Relaxed structures: In0.1875Al0.125Ga0.6875N/Al0.5Ga0.5N on GaN(0001)

Each layer is strained to the substrate's lattice, and an alloy is one quasirandom cell.

A superlattice of the two layers (Al18Ga25In5N48), relaxed in r2SCAN:
96
Lattice="6.364 0 0 -3.182 5.5114 0 0 0 31.0839" pbc="T T T"
N 1.597 1.036 0.62
N 0.1 3.638 0.598
N 3.085 3.632 0.597
N 4.769 0.918 0.709
Ga -0.001 1.862 1.307
Ga 3.186 1.865 1.331
In -1.591 4.59 1.349
Ga 1.597 4.583 1.348
N -0.127 1.884 3.257
N 3.301 1.926 3.301
N 1.629 4.613 3.361
N -1.628 4.477 3.456
Al 4.772 0.94 3.932
In 1.585 0.961 4.029
Ga 0.007 3.664 4
Al 3.177 3.666 4.01
N 4.78 0.93 5.859
N 3.176 3.665 5.934
N 0.005 3.658 5.964
N 1.58 0.925 6.137
Ga 3.211 1.827 6.619
Ga -1.583 4.576 6.628
Ga 1.584 4.615 6.564
Ga -0.031 1.837 6.654
N 1.503 4.665 8.507
N 3.21 1.735 8.553
N -0.016 1.837 8.623
N -1.5 4.635 8.583
Ga 1.607 0.932 9.229
Ga 0.026 3.683 9.237
Ga 4.768 0.908 9.28
In 3.156 3.675 9.29
N 1.608 1.036 11.21
N 0.12 3.637 11.195
N 4.774 0.907 11.267
N 3.089 3.633 11.39
Ga 0.001 1.853 11.892
Ga 3.199 1.834 11.966
In -1.551 4.603 11.982
Ga 1.584 4.6 12.004
N -0.133 1.872 13.862
N 3.303 1.897 13.933
N 1.617 4.612 14.011
N -1.621 4.472 14.085
Al 4.772 0.932 14.586
Ga 0.001 3.65 14.64
Al 3.179 3.652 14.617
In 1.577 0.954 14.658
N 4.777 0.956 16.521
N 3.208 3.631 16.534
N -0.032 3.63 16.605
N 1.586 0.908 16.779
Al -0.017 1.826 17.226
Al 3.195 1.834 17.2
Al -1.602 4.559 17.203
Ga 1.598 4.585 17.167
N 0.017 1.849 19.108
N 3.161 1.856 19.084
N 1.593 4.548 19.123
N -1.598 4.568 19.105
Al 1.595 0.909 19.663
Ga 4.765 0.913 19.72
Al -0.008 3.666 19.691
Al 3.185 3.66 19.701
N 1.63 0.931 21.571
N 3.18 3.626 21.59
N -0.001 3.673 21.576
N 4.734 0.931 21.663
Ga 0.012 1.832 22.219
Al 3.17 1.837 22.229
Ga -1.596 4.591 22.219
Ga 1.593 4.577 22.241
N 3.171 1.88 24.13
N 0.005 1.837 24.165
N -1.63 4.576 24.176
N 1.623 4.569 24.2
Ga 1.595 0.918 24.799
Ga 4.763 0.927 24.778
Ga -0.01 3.675 24.797
Al 3.185 3.666 24.787
N 4.77 0.966 26.735
N -0.042 3.657 26.75
N 3.224 3.654 26.687
N 1.592 0.918 26.764
Al -0.001 1.838 27.322
Al 3.181 1.845 27.315
Al -1.598 4.594 27.335
Ga 1.597 4.595 27.304
N 0.028 1.858 29.209
N 3.152 1.863 29.201
N -1.595 4.599 29.249
N 1.594 4.566 29.243
Al 1.593 0.944 29.811
Ga 4.769 0.925 29.835
Al 0.014 3.673 29.805
Al 3.169 3.671 29.811

A superlattice of the two layers (Al16Ga28In4N48), relaxed in r2SCAN:
96
Lattice="6.364 0 0 -3.182 5.5114 0 0 0 31.0839" pbc="T T T"
N 3.298 1.919 0.634
N -0.129 1.879 0.657
N -1.631 4.47 0.665
N 1.625 4.615 0.747
Al 4.763 0.943 1.302
Ga -0.013 3.673 1.335
Al 3.189 3.665 1.329
In 1.591 0.928 1.352
N 4.774 0.936 3.217
N -0.008 3.672 3.3
N 3.187 3.675 3.26
N 1.58 0.928 3.465
Ga 1.584 4.617 3.896
Ga -0.031 1.846 3.989
Ga 3.206 1.836 3.957
Ga -1.585 4.586 3.983
N 1.503 4.666 5.845
N 3.206 1.741 5.894
N -1.5 4.641 5.933
N -0.014 1.841 5.962
Ga 1.606 0.939 6.578
Ga 4.767 0.911 6.617
Ga 0.027 3.686 6.582
In 3.156 3.679 6.638
N 0.12 3.638 8.541
N 4.775 0.909 8.609
N 1.608 1.038 8.56
N 3.091 3.633 8.738
Ga 0.001 1.854 9.242
Ga 3.2 1.835 9.316
In -1.549 4.604 9.333
Ga 1.584 4.601 9.347
N -0.132 1.871 11.217
N 3.304 1.896 11.287
N -1.621 4.469 11.438
N 1.617 4.611 11.352
Al 4.773 0.927 11.934
In 1.579 0.951 12.018
Ga 0.005 3.651 11.99
Al 3.176 3.652 11.964
N 4.778 0.91 13.87
N 3.171 3.649 13.883
N 0.004 3.648 13.956
N 1.587 0.904 14.128
Ga -0.025 1.825 14.638
Ga 3.205 1.834 14.61
Ga -1.603 4.548 14.612
Ga 1.599 4.583 14.571
N 1.594 4.545 16.544
N 0.019 1.847 16.589
N 3.161 1.853 16.563
N -1.597 4.568 16.587
Al 1.595 0.906 17.132
Al -0.001 3.668 17.147
Ga 4.766 0.904 17.177
Al 3.181 3.662 17.156
N 1.63 0.93 19.037
N 3.176 3.627 19.048
N 0.003 3.673 19.035
N 4.734 0.926 19.122
Ga 0.01 1.832 19.68
Al 3.171 1.836 19.69
Ga -1.596 4.587 19.68
Ga 1.593 4.576 19.71
N 0.002 1.835 21.627
N 3.172 1.877 21.593
N -1.631 4.572 21.638
N 1.622 4.567 21.668
Ga 4.762 0.926 22.249
Ga 1.594 0.917 22.26
Ga -0.011 3.672 22.263
Al 3.184 3.663 22.252
N 1.59 0.916 24.225
N 4.769 0.962 24.211
N 3.221 3.65 24.151
N -0.043 3.653 24.216
Al 0.002 1.835 24.794
Al 3.175 1.843 24.784
Al -1.601 4.592 24.793
Ga 1.596 4.587 24.778
N 0.034 1.856 26.687
N 3.14 1.863 26.672
N -1.6 4.597 26.698
N 1.593 4.555 26.722
Al 1.592 0.923 27.293
Ga 4.764 0.924 27.29
Al -0.005 3.677 27.274
Al 3.18 3.672 27.287
N 1.629 0.944 29.206
N 4.732 0.936 29.231
N 3.173 3.638 29.175
N 0.004 3.686 29.16
Ga -0.012 1.854 29.809
Al 3.192 1.857 29.826
Ga -1.598 4.579 29.809
Ga 1.593 4.591 29.846
